Relaxed point defects in ErTa7O19 (P-6c2)

Each is one defect in a periodic cell, named by the atoms that it adds and removes. Nearby atoms may have rearranged, and its site needn't be the most stable one. Unless it was free, the lattice is the bulk crystal's, which may come from another functional.

W in place of one Ta atom (Er6O114Ta41W, charge -1, atomic moments summing to 1.9 μB), loosely relaxed in r2SCAN:
162
Lattice="9.3067 5.3732 0 0 10.7465 0 0 0 19.8719" pbc="T T T"
W 0.02 3.565 -0.001
Ta 6.2 3.579 0.001
Er 9.291 5.381 0.013
Er 6.23 10.733 -0.001
O 1.659 3.874 1.085
O 5.142 4.868 1.097
O 8.676 7.33 1.086
O 2.523 7.394 1.093
O 4.75 9.23 1.093
O 2.038 10.243 1.095
O 8.239 10.278 1.088
O 5.617 12.761 1.094
O 7.843 14.599 1.099
O 3.103 5.367 2.586
O 6.201 10.746 2.58
O 9.304 16.107 2.588
O 1.564 1.784 3.028
O 3.867 3.103 3.033
O 0.774 5.836 3.032
O 6.972 5.812 3.046
O 4.658 7.164 3.041
Ta 8.442 7.168 3.036
O 0.766 8.489 3.042
O 6.952 8.476 3.035
Ta 8.199 10.607 3.033
O 3.873 11.194 3.043
O 7.757 12.548 3.043
Ta 1.985 3.721 3.062
Ta 5.088 5.233 3.082
Ta 2.241 7.158 3.081
Ta 5.089 9.108 3.08
Ta 1.98 10.596 3.082
Ta 5.344 12.531 3.083
Ta 8.181 14.48 3.088
O 6.196 3.577 3.295
O 9.303 8.95 3.266
O 3.102 8.951 3.286
O 2.056 4.054 4.954
O 4.764 5.133 4.969
O 2.481 6.929 4.966
O 8.67 6.927 4.955
O 5.166 9.434 4.967
O 1.661 10.506 4.967
O 7.877 10.513 4.952
O 5.576 12.299 4.969
O 8.267 14.798 4.973
O -0.001 3.579 6.645
O 6.202 3.581 6.65
O 3.1 8.955 6.648
Ta 1.983 3.742 6.835
Ta 5.089 5.236 6.847
Ta 2.235 7.162 6.843
Ta 8.452 7.16 6.82
Ta 5.09 9.107 6.842
Ta 1.986 10.611 6.846
Ta 8.181 10.6 6.819
Ta 5.343 12.538 6.846
Ta 8.188 14.479 6.849
O 1.559 1.795 6.881
O 3.865 3.113 6.892
O 0.77 5.823 6.884
O 6.975 5.827 6.897
O 4.668 7.168 6.894
O 0.761 8.481 6.9
O 6.972 8.49 6.886
O 3.871 11.204 6.897
O 7.761 12.54 6.893
O 3.102 5.374 7.341
O 0.001 10.745 7.342
O 6.203 10.745 7.341
O 1.643 3.866 8.832
O 5.136 4.867 8.839
O 2.52 7.389 8.838
O 8.733 7.39 8.835
O 4.749 9.237 8.837
O 2.037 10.248 8.837
O 8.24 10.244 8.834
O 5.626 12.763 8.84
O 7.847 14.613 8.841
Ta 6.203 3.583 9.939
Er 3.085 5.368 9.939
Er 9.303 5.391 9.934
Ta 3.102 8.957 9.934
Ta 9.299 8.961 9.937
Er 6.217 10.739 9.936
O 0.576 2.017 11.041
O 4.552 3.859 11.035
O 1.069 4.862 11.037
O 7.269 4.87 11.035
O 3.679 7.391 11.031
O 1.455 9.24 11.032
O 7.656 9.235 11.039
O 4.17 10.24 11.032
O 6.784 12.763 11.035
O 3.104 5.374 12.531
O 9.305 5.373 12.531
O 6.205 10.748 12.533
Ta 0.855 1.784 13.036
O 2.326 3.128 12.991
Ta 4.215 3.721 13.026
Ta 7.326 5.228 13.029
O 5.446 5.847 12.972
O 1.541 7.166 12.973
Ta 3.967 7.162 13.022
O 7.748 7.168 12.988
O 5.429 8.504 12.98
Ta 1.114 9.095 13.025
Ta 4.225 10.595 13.026
O 2.339 11.216 12.98
O 8.543 11.209 12.987
O 4.638 12.539 12.973
Ta 7.07 12.532 13.029
O 8.534 13.869 12.978
Ta 1.131 5.218 13.054
Ta 7.322 9.107 13.052
O 0.002 3.584 13.227
O 6.204 3.586 13.223
O 3.102 8.959 13.22
O 0.619 1.565 14.917
O 4.142 4.053 14.903
O 1.439 5.149 14.917
O 7.649 5.134 14.905
O 3.729 6.937 14.898
O 1.039 9.425 14.901
O 7.243 9.414 14.92
O 4.547 10.514 14.902
O 6.821 12.304 14.904
O 0.003 3.586 16.605
O 6.207 3.585 16.584
O 3.103 8.965 16.577
Ta 0.874 1.791 16.808
O 2.34 3.125 16.841
Ta 4.222 3.731 16.788
Ta 1.115 5.222 16.839
Ta 7.331 5.223 16.79
O 5.441 5.839 16.827
O 1.552 7.176 16.824
Ta 3.962 7.166 16.782
O 7.739 7.157 16.841
O 5.42 8.503 16.829
Ta 1.115 9.095 16.787
Ta 7.323 9.086 16.833
Ta 4.231 10.596 16.788
O 2.349 11.218 16.835
O 8.543 11.233 16.833
O 4.651 12.54 16.828
Ta 7.065 12.531 16.789
O 8.531 13.879 16.829
O 3.112 5.381 17.281
O 0.004 10.747 17.281
O 6.204 10.747 17.291
O 0.582 1.991 18.786
O 4.556 3.859 18.774
O 1.089 4.942 18.784
O 7.266 4.864 18.776
O 3.688 7.399 18.771
O 1.457 9.232 18.773
O 7.638 9.225 18.782
O 4.165 10.248 18.776
O 6.789 12.764 18.776
Er 3.084 5.381 19.856
Ta 3.104 8.96 19.867

W in place of one Ta atom (Er6O114Ta41W, charge -3), loosely relaxed in r2SCAN:
162
Lattice="9.3067 5.3732 0 0 10.7465 0 0 0 19.8719" pbc="T T T"
Er 3.092 5.379 -0.001
W 9.298 8.95 0.002
Er 6.217 10.734 0.003
Ta 6.201 14.315 0.003
O 8.66 7.333 1.034
O 1.651 3.866 1.089
O 5.154 4.872 1.097
O 2.514 7.4 1.099
O 4.763 9.219 1.093
O 8.247 10.243 1.113
O 2.051 10.262 1.084
O 5.605 12.755 1.089
O 7.857 14.58 1.084
O 3.106 5.375 2.577
O 9.304 5.374 2.561
O 6.203 10.754 2.576
O 1.548 1.789 3.021
O 3.868 3.109 3.045
O 6.985 5.821 3.04
O 0.773 5.856 3.037
O 4.665 7.172 3.046
Ta 8.461 7.196 3.035
O 6.959 8.484 3.043
O 3.869 11.197 3.046
Ta 1.983 3.734 3.052
Ta 5.095 5.246 3.083
Ta 2.238 7.169 3.085
O 0.772 8.513 3.051
Ta 5.09 9.122 3.084
Ta 1.972 10.592 3.077
Ta 8.19 10.634 3.055
Ta 5.335 12.543 3.087
O 7.761 12.566 3.05
Ta 8.172 14.508 3.082
O 0.001 3.597 3.273
O 6.196 3.587 3.281
O 3.106 8.956 3.283
O 2.069 4.043 4.964
O 4.781 5.133 4.973
O 2.49 6.936 4.973
O 8.661 6.919 4.952
O 5.169 9.434 4.977
O 1.679 10.523 4.972
O 7.882 10.524 4.97
O 5.569 12.307 4.979
O 8.272 14.778 4.98
O 6.203 3.58 6.67
O 3.105 8.956 6.66
O 9.304 8.953 6.653
Ta 1.979 3.754 6.828
Ta 2.239 7.165 6.846
Ta 8.463 7.159 6.817
Ta 5.094 9.106 6.847
Ta 1.984 10.609 6.848
Ta 8.18 10.602 6.831
Ta 5.339 12.538 6.848
O 1.552 1.797 6.886
O 3.867 3.119 6.9
Ta 5.089 5.232 6.851
O 0.775 5.82 6.891
O 6.979 5.823 6.896
O 4.669 7.167 6.901
O 0.766 8.481 6.903
O 6.973 8.483 6.891
O 3.867 11.208 6.909
O 7.767 12.543 6.906
Ta 8.186 14.484 6.852
O 3.103 5.375 7.349
O 0.003 10.741 7.347
O 6.205 10.744 7.35
O 1.648 3.859 8.844
O 5.14 4.868 8.848
O 2.52 7.388 8.841
O 8.732 7.378 8.843
O 4.755 9.232 8.845
O 8.243 10.242 8.847
O 2.033 10.248 8.851
O 5.623 12.755 8.854
O 7.851 14.612 8.857
Er 3.084 5.362 9.936
Er 9.304 5.388 9.938
Ta 9.305 8.949 9.94
Ta 3.102 8.958 9.94
Er 6.22 10.734 9.939
Ta 6.203 14.32 9.941
O 0.577 2.007 11.038
O 4.55 3.854 11.028
O 1.071 4.861 11.033
O 7.271 4.866 11.039
O 3.678 7.384 11.021
O 1.452 9.23 11.032
O 7.654 9.223 11.027
O 4.173 10.242 11.02
O 6.791 12.753 11.028
O 3.106 5.365 12.533
O 6.204 10.741 12.52
O 9.303 16.11 12.539
O 2.323 3.125 12.993
Ta 4.217 3.716 13.029
Ta 7.32 5.228 13.03
O 5.444 5.842 12.973
O 1.542 7.151 12.981
Ta 3.954 7.158 13.024
O 7.74 7.163 12.986
O 5.42 8.505 12.976
Ta 1.105 9.077 13.027
Ta 7.321 9.108 13.046
Ta 4.223 10.582 13.03
O 2.345 11.215 12.978
O 8.538 11.191 12.986
O 4.647 12.532 12.975
Ta 7.061 12.521 13.031
O 8.534 13.847 12.978
Ta 0.852 1.77 13.05
Ta 1.133 5.196 13.058
O 0 3.572 13.227
O 3.094 8.953 13.207
O 6.207 14.326 13.215
O 0.631 1.553 14.913
O 4.136 4.026 14.903
O 7.642 5.118 14.903
O 1.434 5.157 14.922
O 3.749 6.939 14.896
O 1.044 9.406 14.901
O 7.225 9.398 14.909
O 4.538 10.512 14.898
O 6.83 12.295 14.9
O 9.293 8.936 16.599
O 3.09 8.956 16.592
O 6.207 14.32 16.592
Ta 0.869 1.78 16.825
O 2.329 3.131 16.847
Ta 4.224 3.735 16.797
Ta 1.102 5.182 16.84
Ta 7.315 5.222 16.788
O 5.417 5.815 16.82
O 1.555 7.15 16.832
O 7.708 7.146 16.844
Ta 3.926 7.157 16.793
O 5.402 8.493 16.825
Ta 1.101 9.072 16.788
Ta 7.298 9.08 16.82
Ta 4.218 10.586 16.789
O 2.348 11.211 16.827
O 8.537 11.212 16.832
O 4.648 12.535 16.827
Ta 7.053 12.516 16.793
O 8.53 13.853 16.828
O 3.097 5.367 17.315
O 6.196 10.737 17.302
O 9.303 16.107 17.288
O 0.582 1.992 18.78
O 4.545 3.833 18.789
O 1.073 4.93 18.83
O 7.254 4.863 18.771
O 3.712 7.394 18.791
O 1.46 9.215 18.773
O 7.655 9.226 18.773
O 4.166 10.257 18.788
O 6.807 12.752 18.786
Er 9.292 5.37 19.868
Ta 3.107 8.959 19.869

W in place of one Ta atom (Er6O114Ta41W, charge -2, atomic moments summing to 2.8 μB), loosely relaxed in r2SCAN:
162
Lattice="9.3067 5.3732 0 0 10.7465 0 0 0 19.8719" pbc="T T T"
Ta 6.202 3.582 0.004
Er 3.078 5.361 0
Er 9.303 5.4 0
W 9.301 8.96 -0.001
Er 6.225 10.733 -0.001
O 1.743 3.84 1.09
O 5.145 4.862 1.108
O 8.662 7.319 1.09
O 2.522 7.393 1.099
O 4.743 9.236 1.099
O 2.037 10.239 1.099
O 8.216 10.337 1.091
O 5.617 12.769 1.102
O 7.839 14.602 1.105
O 3.112 5.377 2.598
O 6.193 10.754 2.596
O 9.302 16.107 2.592
O 1.564 1.776 3.033
Ta 1.981 3.722 3.023
O 0.778 5.846 3.03
O 4.664 7.169 3.048
Ta 8.435 7.171 3.026
O 0.768 8.494 3.047
O 6.951 8.488 3.03
Ta 8.195 10.614 3.026
O 3.868 11.196 3.046
O 3.878 3.109 3.052
Ta 5.089 5.232 3.095
O 6.968 5.812 3.053
Ta 2.243 7.16 3.089
Ta 5.086 9.116 3.089
Ta 1.972 10.598 3.089
Ta 5.338 12.541 3.093
O 7.759 12.555 3.051
Ta 8.18 14.484 3.094
O 9.305 8.957 3.245
O 6.2 3.58 3.309
O 3.101 8.953 3.292
O 2.067 4.046 4.957
O 4.77 5.137 4.982
O 2.487 6.933 4.975
O 8.673 6.934 4.957
O 5.161 9.439 4.975
O 1.662 10.497 4.976
O 7.882 10.517 4.959
O 5.574 12.304 4.98
O 8.27 14.8 4.981
O 0.001 3.582 6.653
O 6.204 3.583 6.66
O 3.102 8.955 6.66
Ta 1.985 3.749 6.811
Ta 2.234 7.162 6.846
Ta 8.459 7.161 6.813
Ta 5.094 9.108 6.847
Ta 1.986 10.613 6.849
Ta 8.18 10.598 6.816
O 1.56 1.796 6.881
O 3.87 3.113 6.904
Ta 5.091 5.238 6.855
O 0.771 5.826 6.883
O 6.977 5.827 6.904
O 4.674 7.171 6.904
O 0.762 8.481 6.907
O 6.975 8.493 6.886
O 3.872 11.205 6.905
Ta 5.344 12.54 6.852
O 7.762 12.543 6.899
Ta 8.189 14.482 6.853
O 3.104 5.376 7.343
O 0.004 10.745 7.344
O 6.204 10.747 7.347
O 1.646 3.868 8.833
O 5.137 4.867 8.845
O 2.52 7.386 8.84
O 8.733 7.388 8.834
O 4.752 9.236 8.84
O 2.037 10.25 8.841
O 8.242 10.243 8.835
O 5.629 12.762 8.846
O 7.849 14.614 8.844
Ta 0.002 3.583 9.936
Ta 6.205 3.582 9.939
Er 3.077 5.36 9.935
Er 9.305 5.402 9.937
Ta 3.102 8.956 9.933
Er 6.229 10.732 9.935
O 0.577 2.015 11.038
O 4.551 3.858 11.029
O 1.071 4.865 11.036
O 7.273 4.871 11.031
O 3.677 7.389 11.026
O 1.455 9.238 11.026
O 7.661 9.236 11.035
O 4.172 10.237 11.024
O 6.788 12.759 11.031
O 3.105 5.371 12.528
O 6.205 10.748 12.525
O 9.306 16.118 12.528
O 2.326 3.127 12.989
Ta 4.213 3.719 13.022
Ta 7.327 5.229 13.026
O 5.447 5.846 12.964
O 1.541 7.164 12.967
Ta 3.966 7.16 13.017
O 7.747 7.166 12.986
O 5.427 8.502 12.971
Ta 1.113 9.092 13.017
Ta 4.223 10.594 13.019
O 2.342 11.211 12.968
O 8.542 11.206 12.987
O 4.639 12.537 12.965
Ta 7.071 12.528 13.024
O 8.535 13.863 12.967
Ta 0.851 1.779 13.058
Ta 1.133 5.213 13.058
Ta 7.323 9.109 13.055
O 0.002 3.582 13.218
O 6.205 3.583 13.211
O 3.101 8.956 13.21
O 0.632 1.562 14.913
O 4.148 4.058 14.894
O 1.436 5.144 14.914
O 7.65 5.125 14.897
O 3.726 6.932 14.889
O 1.038 9.419 14.889
O 7.242 9.41 14.912
O 4.542 10.512 14.891
O 6.815 12.305 14.896
O 6.205 3.584 16.579
O 3.099 8.959 16.563
O 9.304 8.956 16.626
Ta 0.871 1.793 16.847
O 2.345 3.131 16.836
Ta 4.217 3.737 16.781
Ta 1.109 5.226 16.845
Ta 7.33 5.221 16.782
O 5.437 5.835 16.823
O 7.732 7.148 16.84
O 1.549 7.178 16.819
Ta 3.957 7.164 16.777
O 5.412 8.499 16.819
Ta 1.113 9.094 16.777
Ta 7.315 9.086 16.845
Ta 4.219 10.596 16.778
O 2.349 11.205 16.819
O 8.533 11.228 16.842
O 4.646 12.543 16.826
Ta 7.057 12.53 16.782
O 8.53 13.87 16.823
O 3.11 5.382 17.277
O 0.001 10.736 17.274
O 6.192 10.752 17.275
O 0.649 1.947 18.781
O 4.561 3.862 18.772
O 7.266 4.865 18.773
O 1.099 4.955 18.782
O 3.682 7.402 18.766
O 1.462 9.231 18.765
O 7.561 9.209 18.778
O 4.159 10.241 18.77
O 6.782 12.766 18.773
Ta 3.1 8.956 19.866

W in place of one Ta atom (Er6O114Ta41W, atomic moments summing to 1 μB), loosely relaxed in r2SCAN:
162
Lattice="9.3067 5.3732 0 0 10.7465 0 0 0 19.8719" pbc="T T T"
Ta 6.202 3.581 0.001
Er 3.106 5.374 0.002
W 9.304 8.953 -0.001
Er 6.194 10.746 0
Er 9.303 16.111 0.002
O 1.639 3.864 1.074
O 5.141 4.872 1.095
O 2.52 7.389 1.094
O 8.731 7.386 1.077
O 4.743 9.231 1.095
O 2.035 10.239 1.096
O 8.234 10.232 1.077
O 5.617 12.762 1.093
O 7.848 14.602 1.096
O 3.1 5.368 2.576
O 9.302 5.371 2.58
O 6.204 10.745 2.576
O 1.563 1.792 3.024
O 3.864 3.108 3.031
O 0.768 5.824 3.022
O 6.97 5.831 3.031
O 4.66 7.166 3.041
O 0.76 8.48 3.038
O 6.966 8.485 3.026
O 3.874 11.196 3.039
O 7.763 12.537 3.035
Ta 1.981 3.731 3.07
Ta 5.086 5.234 3.083
Ta 2.238 7.16 3.082
Ta 8.441 7.167 3.07
Ta 5.083 9.109 3.082
Ta 1.983 10.607 3.081
Ta 8.19 10.6 3.071
Ta 5.341 12.536 3.083
Ta 8.188 14.478 3.085
O 6.202 3.58 3.285
O 3.097 8.952 3.285
O 9.305 8.95 3.281
O 2.06 4.054 4.954
O 4.763 5.131 4.964
O 2.476 6.921 4.961
O 8.682 6.929 4.955
O 5.169 9.432 4.963
O 1.658 10.508 4.962
O 7.87 10.503 4.956
O 5.581 12.299 4.964
O 8.267 14.805 4.964
O 3.101 8.951 6.638
O 9.305 8.951 6.641
O 6.203 14.325 6.645
Ta 1.985 3.734 6.837
Ta 5.088 5.231 6.845
Ta 2.24 7.161 6.842
Ta 8.447 7.16 6.835
Ta 5.088 9.105 6.843
Ta 1.986 10.604 6.844
Ta 8.189 10.603 6.839
Ta 5.342 12.535 6.844
Ta 8.19 14.478 6.845
O 1.562 1.792 6.884
O 3.865 3.109 6.89
O 0.769 5.826 6.886
O 6.974 5.827 6.888
O 4.663 7.165 6.889
O 0.764 8.483 6.893
O 6.969 8.482 6.888
O 3.872 11.199 6.891
O 7.766 12.538 6.887
O 3.102 5.37 7.338
O 0 10.744 7.339
O 6.205 10.743 7.339
O 1.641 3.864 8.832
O 5.137 4.866 8.836
O 2.526 7.387 8.835
O 8.731 7.388 8.834
O 4.745 9.236 8.834
O 2.036 10.239 8.835
O 8.24 10.238 8.833
O 5.629 12.76 8.837
O 7.847 14.611 8.835
Ta 6.203 3.58 9.938
Er 3.097 5.369 9.937
Er 9.305 5.376 9.934
Ta 3.102 8.953 9.937
Ta 9.305 8.952 9.934
Er 6.206 10.743 9.937
O 0.576 2.016 11.041
O 4.556 3.86 11.038
O 1.067 4.861 11.039
O 7.271 4.863 11.037
O 3.678 7.388 11.038
O 1.454 9.234 11.036
O 7.661 9.234 11.039
O 4.17 10.235 11.036
O 6.781 12.763 11.039
O 0 -0.001 12.536
O 3.102 5.372 12.535
O 6.205 10.745 12.534
Ta 0.861 1.784 13.033
O 2.328 3.124 12.987
Ta 4.216 3.722 13.029
Ta 1.122 5.22 13.032
Ta 7.327 5.222 13.03
O 5.442 5.841 12.98
O 1.538 7.163 12.983
Ta 3.964 7.158 13.029
O 7.743 7.164 12.984
O 5.43 8.498 12.987
Ta 1.113 9.095 13.027
Ta 7.319 9.097 13.034
Ta 4.224 10.595 13.03
O 2.341 11.215 12.983
O 8.544 11.213 12.983
O 4.642 12.537 12.981
Ta 7.066 12.531 13.03
O 8.532 13.871 12.983
O 0 3.582 13.232
O 6.204 3.583 13.234
O 3.102 8.956 13.227
O 0.619 1.561 14.916
O 4.135 4.051 14.91
O 1.439 5.133 14.916
O 7.65 5.139 14.91
O 3.719 6.929 14.909
O 1.038 9.425 14.908
O 7.245 9.421 14.917
O 4.546 10.507 14.909
O 6.824 12.298 14.91
O 6.203 3.584 16.587
O 3.101 8.957 16.588
O 9.305 8.956 16.597
Ta 0.861 1.788 16.799
O 2.327 3.125 16.846
Ta 4.215 3.723 16.791
Ta 1.118 5.22 16.797
Ta 7.326 5.222 16.789
O 5.44 5.839 16.835
O 1.537 7.164 16.842
Ta 3.964 7.159 16.788
O 7.741 7.164 16.849
O 5.429 8.498 16.839
Ta 1.112 9.095 16.788
Ta 7.32 9.094 16.801
Ta 4.223 10.596 16.788
O 2.341 11.215 16.841
O 8.543 11.214 16.847
O 4.643 12.537 16.835
Ta 7.064 12.531 16.79
O 8.53 13.873 16.831
O 0.001 0.001 17.292
O 3.099 5.374 17.294
O 6.204 10.744 17.295
O 0.57 2.015 18.794
O 4.556 3.86 18.777
O 1.067 4.859 18.798
O 7.268 4.866 18.778
O 3.686 7.39 18.777
O 1.451 9.229 18.777
O 7.661 9.239 18.797
O 4.163 10.243 18.778
O 6.784 12.765 18.777
Ta 3.099 8.953 19.869
